Relaxed structures: Fm-3m TiN(100) on P-3m1 Ge2As2Te5(0001)

5 cells of TiN(100) on 3 of Ge2As2Te5(0001), with [001] along [11-20]; the film is strained by +0.9% and −2.9% in the plane and +0.6% along its normal. The learned potential PET-MAD placed the film on the substrate, for up to three pairs of terminations. DFT then relaxed up to 6 Å on each side of the interface, with the rest of the substrate held and the rest of the film rigid, and the same atoms of each slab alone.

The interface (12 As, 12 Ge, 30 N, 30 Te and 30 Ti atoms), relaxed in r2SCAN+rVV10:
114
Lattice="4.111 0 0 -2.0555 10.6807 0 0 0 57.6" pbc="T T F"
Te 2.057 1.187 6.679
Te 0.001 4.747 6.679
Te 2.057 8.308 6.679
As 0.001 0.002 8.243
As 2.056 3.562 8.243
As 0.001 7.122 8.243
Te 0.004 2.375 10.069
Te 2.06 5.935 10.069
Te 0.004 9.495 10.069
Ge 2.055 1.187 11.767
Ge 0 4.747 11.767
Ge 2.056 8.307 11.767
Te 0 0 13.541
Te 2.056 3.56 13.541
Te 0 7.12 13.541
Ge 0 2.373 15.314
Ge 2.056 5.934 15.314
Ge 0 9.494 15.314
Te 2.055 1.187 17.015
Te 0 4.747 17.015
Te 2.056 8.307 17.015
As 0 0 18.881
As 2.056 3.56 18.881
As 0 7.12 18.881
Te 0 2.373 20.416
Te 2.056 5.934 20.416
Te 0 9.494 20.416
Te 2.055 1.187 23.551
Te 0 4.747 23.551
Te 2.056 8.307 23.551
As 0 0 25.085
As 2.056 3.56 25.085
As 0 7.12 25.085
Te 0 2.373 26.951
Te 2.056 5.934 26.951
Te 0 9.494 26.951
Ge 2.055 1.187 28.652
Ge 0 4.747 28.652
Ge 2.056 8.307 28.652
Te 0 0 30.426
Te 2.056 3.56 30.426
Te 0 7.12 30.426
Ge 0 2.373 32.199
Ge 2.056 5.934 32.199
Ge 0 9.494 32.199
Te 0.05 4.73 33.909
Te 2.025 8.301 33.927
Te 2.046 1.181 33.971
As 1.894 3.595 35.695
As 0.013 7.178 35.735
As 0.215 0.034 35.761
Te 1.959 5.968 37.3
Te -0.046 9.404 37.343
Te 0.22 2.365 37.371
N -0.694 6.527 40.239
N 1.356 8.664 40.242
N 1.327 0.131 40.259
Ti 1.315 2.255 40.312
N 3.362 2.251 40.277
Ti -0.719 4.388 40.348
N 1.336 4.38 40.258
Ti 1.356 6.513 40.291
Ti -0.707 8.672 40.298
Ti 3.387 0.122 40.353
N 1.346 6.528 42.343
N -0.711 8.663 42.345
Ti 1.334 0.116 42.381
N 3.39 0.115 42.357
N 1.33 2.256 42.356
Ti 3.382 2.257 42.39
N -0.718 4.396 42.353
Ti 1.338 4.394 42.381
Ti -0.708 6.538 42.369
Ti 1.345 8.65 42.37
N 1.338 0.119 44.519
Ti 3.394 0.119 44.46
Ti 1.337 2.257 44.463
N 3.393 2.256 44.523
Ti -0.717 4.392 44.46
N 1.339 4.394 44.519
N -0.714 6.528 44.514
Ti 1.341 6.529 44.455
Ti -0.714 8.663 44.454
N 1.341 8.665 44.514
Ti 1.34 0.121 46.639
N 3.396 0.12 46.606
N 1.341 2.256 46.606
Ti 3.395 2.257 46.639
N -0.715 4.392 46.606
Ti 1.34 4.393 46.639
Ti -0.716 6.529 46.639
N 1.341 6.529 46.606
N -0.715 8.665 46.606
Ti 1.34 8.666 46.639
N 1.339 0.118 48.745
Ti 3.393 0.118 48.724
Ti 1.338 2.254 48.724
N 3.395 2.254 48.745
Ti -0.718 4.391 48.724
N 1.339 4.39 48.745
N -0.716 6.527 48.745
Ti 1.338 6.527 48.724
Ti -0.718 8.663 48.724
N 1.339 8.663 48.745
Ti 1.339 0.117 50.736
Ti 3.395 2.253 50.736
Ti 1.339 4.39 50.736
Ti -0.716 6.526 50.736
Ti 1.339 8.662 50.736
N 3.396 0.121 50.933
N 1.34 2.257 50.933
N -0.715 4.393 50.933
N 1.34 6.529 50.933
N -0.715 8.665 50.933

The strained slab of Fm-3m TiN(100) alone (30 N and 30 Ti atoms), relaxed in r2SCAN+rVV10:
60
Lattice="4.111 0 0 -2.0555 10.6807 0 0 0 24" pbc="T T F"
N 1.353 0.133 6.633
N 3.408 2.269 6.633
N 1.353 4.405 6.633
N -0.703 6.541 6.633
N 1.353 8.677 6.633
Ti 3.408 0.133 6.808
Ti 1.353 2.269 6.808
Ti -0.703 4.405 6.808
Ti 1.353 6.541 6.808
Ti -0.703 8.677 6.808
Ti 1.353 0.133 8.828
N 3.408 0.133 8.797
N 1.353 2.269 8.797
Ti 3.409 2.27 8.828
N -0.703 4.405 8.797
Ti 1.352 4.405 8.828
Ti -0.703 6.542 8.828
N 1.353 6.541 8.797
N -0.703 8.678 8.797
Ti 1.353 8.678 8.828
Ti 3.409 0.133 10.893
Ti 1.353 2.269 10.893
Ti -0.703 4.405 10.893
Ti 1.353 6.541 10.893
Ti -0.703 8.677 10.893
N 1.353 0.133 10.96
N 3.409 2.269 10.96
N 1.353 4.405 10.96
N -0.702 6.541 10.96
N 1.353 8.678 10.96
N 3.409 0.133 13.047
N 1.353 2.269 13.047
N -0.702 4.405 13.047
N 1.353 6.542 13.047
N -0.702 8.678 13.047
Ti 1.352 0.134 13.08
Ti 3.408 2.27 13.08
Ti 1.352 4.406 13.08
Ti -0.703 6.543 13.08
Ti 1.352 8.679 13.08
N 1.352 0.131 15.186
Ti 3.406 0.131 15.165
Ti 1.35 2.267 15.165
N 3.407 2.267 15.186
Ti -0.705 4.404 15.165
N 1.352 4.403 15.186
N -0.704 6.54 15.186
Ti 1.35 6.54 15.165
Ti -0.705 8.676 15.165
N 1.352 8.676 15.186
Ti 1.352 0.13 17.177
Ti 3.408 2.267 17.177
Ti 1.352 4.403 17.177
Ti -0.703 6.539 17.177
Ti 1.352 8.675 17.177
N 3.408 0.134 17.373
N 1.353 2.27 17.373
N -0.703 4.406 17.373
N 1.353 6.542 17.373
N -0.703 8.678 17.373
